Relaxed surfaces of TiSnCs2W2As2O16 (P1)

Miller indices refer to the conventional cell with roughly a = 8.9 Å, b = 5.5 Å, c = 8.8 Å, alpha = 90.0°, beta = 95.0°, gamma = 90.0°. A slab's termination, or an adsorbate's site, needn't be the most stable one. Unless it was free, the lattice is the bulk crystal's, which may come from another functional.

A (001) slab (4 As, 4 Cs, 32 O, 2 Sn, 2 Ti and 4 W atoms), relaxed in r2SCAN with the first 25 atoms held:
48
Lattice="5.5772 0 0 -0.0904 8.9657 0 0 0 34.2528" pbc="T T F"
Sn 2.724 5.047 12.471
O 2.892 3.109 13.047
O 5.398 7.655 12.961
O 1.436 0.718 13.808
O 1.157 5.166 13.806
O 4.389 0.868 14.071
W 2.839 1.755 14.198
O 3.83 5.505 14.179
W 5.424 6.352 14.152
O 0.095 6.971 15.749
O 2.678 2.309 15.835
Cs 2.727 5.326 17.097
Cs 5.518 0.86 17.156
O 5.233 3.768 18.303
O 2.797 8.219 18.304
As -0.023 4.267 19.826
As 2.639 8.738 19.845
O 1.508 5.039 19.859
O 1.286 0.699 20.024
O 3.995 0.86 20.27
O 4.476 5.479 20.381
O 0.026 3.003 20.987
O 2.571 7.581 21.08
Ti 5.553 1.15 21.305
Sn 2.711 5.594 21.378
Cs 2.813 4.808 8.336
O 5.247 3.407 9.322
O 2.808 7.476 9.466
As -0.009 3.751 10.887
O 1.538 4.495 10.947
As 2.649 8.135 10.944
O 1.305 0.114 11.113
O 3.987 0.28 11.367
O 4.505 4.948 11.505
O 0.028 2.447 11.994
O 2.575 7.035 12.241
Ti 5.564 0.587 12.325
O 5.394 8.211 21.887
O 2.88 3.679 22.07
O 1.125 5.717 22.701
O 1.415 1.275 22.775
O 4.373 1.389 22.99
O 3.818 6.077 23.088
W 5.41 6.908 23.08
W 2.836 2.282 23.153
O 0.089 7.581 24.666
O 2.72 2.68 24.853
Cs 0.068 1.353 25.624

A (001) slab (4 As, 4 Cs, 32 O, 2 Sn, 2 Ti and 4 W atoms), relaxed in r2SCAN with the first 21 atoms held:
48
Lattice="5.5772 0 0 -0.0904 8.9657 0 0 0 32.9326" pbc="T T F"
Sn 2.724 5.047 12.471
O 2.892 3.109 13.047
O 5.398 7.655 12.961
O 1.436 0.718 13.808
O 1.157 5.166 13.806
O 4.389 0.868 14.071
W 2.839 1.755 14.198
O 3.83 5.505 14.179
W 5.424 6.352 14.152
O 0.095 6.971 15.749
O 2.678 2.309 15.835
Cs 2.727 5.326 17.097
Cs 5.518 0.86 17.156
O 5.233 3.768 18.303
O 2.797 8.219 18.304
As -0.023 4.267 19.826
As 2.639 8.738 19.845
O 1.508 5.039 19.859
O 1.286 0.699 20.024
O 3.995 0.86 20.27
O 4.476 5.479 20.381
Cs 2.944 4.904 8.514
Cs 5.447 0.337 8.617
O 5.354 3.219 9.312
O 2.769 7.751 9.328
As -0.009 3.695 10.892
O 1.484 4.54 10.935
As 2.644 8.24 10.916
O 1.303 0.18 11.085
O 4.029 0.319 11.285
O 4.379 4.875 11.27
O 0.023 2.478 12.05
O 2.598 7.015 12.075
Ti 5.566 0.58 12.503
O 0.023 2.981 20.938
O 2.567 7.548 21.029
Ti 5.554 1.125 21.394
Sn 2.709 5.577 21.434
O 2.887 3.635 21.933
O 5.385 8.203 21.851
O 1.424 1.27 22.704
O 1.104 5.694 22.672
O 4.389 1.416 22.96
W 2.835 2.309 23.128
O 3.796 6.081 23.098
W 5.403 6.905 23.082
O 0.123 7.564 24.627
O 2.671 2.908 24.721

A (101) slab (4 As, 4 Cs, 32 O, 2 Sn, 2 Ti and 4 W atoms), relaxed in r2SCAN with the first 18 atoms held:
48
Lattice="5.5772 0 0 -0.1028 13.0314 0 0 0 28.4851" pbc="T T F"
O 1.299 5.28 11.972
O 4.008 5.566 12.041
As 2.741 4.481 12.474
Ti -0.012 6.485 12.598
Cs 2.83 0.113 12.801
W 2.839 8.556 13.125
O 1.436 7.532 13.55
O 4.389 7.822 13.639
O 2.678 10.08 13.942
O 2.674 4.481 14.167
O 5.488 5.473 14.318
O 5.233 12.831 14.746
O 1.611 1.791 15.013
O 4.579 2.469 15.094
As 0.08 1.205 15.517
Sn 2.814 3.234 15.743
Cs -0.06 9.924 15.896
W 5.514 5.336 16.078
O 0.182 0.052 8.481
O 4.398 8.385 8.746
O 1.526 7.865 8.777
O 5.351 5.756 8.981
O 3.778 11.015 9.297
As 0.004 7.31 9.376
Sn 2.75 9.29 9.42
O 1.163 10.538 9.469
W 5.421 11.783 9.591
Cs 0.012 3.048 9.951
O 0.044 7.61 11.084
O 5.433 12.501 11.178
O 2.881 8.915 11.362
O 2.887 3.045 11.697
O 1.226 4.21 16.615
O 3.907 4.766 16.66
O 0.21 6.871 16.844
O 0.133 1.077 17.219
O 2.78 9.822 17.191
O 2.98 2.186 17.483
O 1.298 11.769 18.4
O 4.104 11.917 18.391
As 2.757 10.779 18.545
Ti -0.02 13.023 18.701
Cs 2.786 7.142 18.867
W 2.924 1.99 19.269
O 1.458 1.046 19.704
O 4.433 1.148 19.776
O 2.855 3.547 20
O 2.803 9.99 19.974
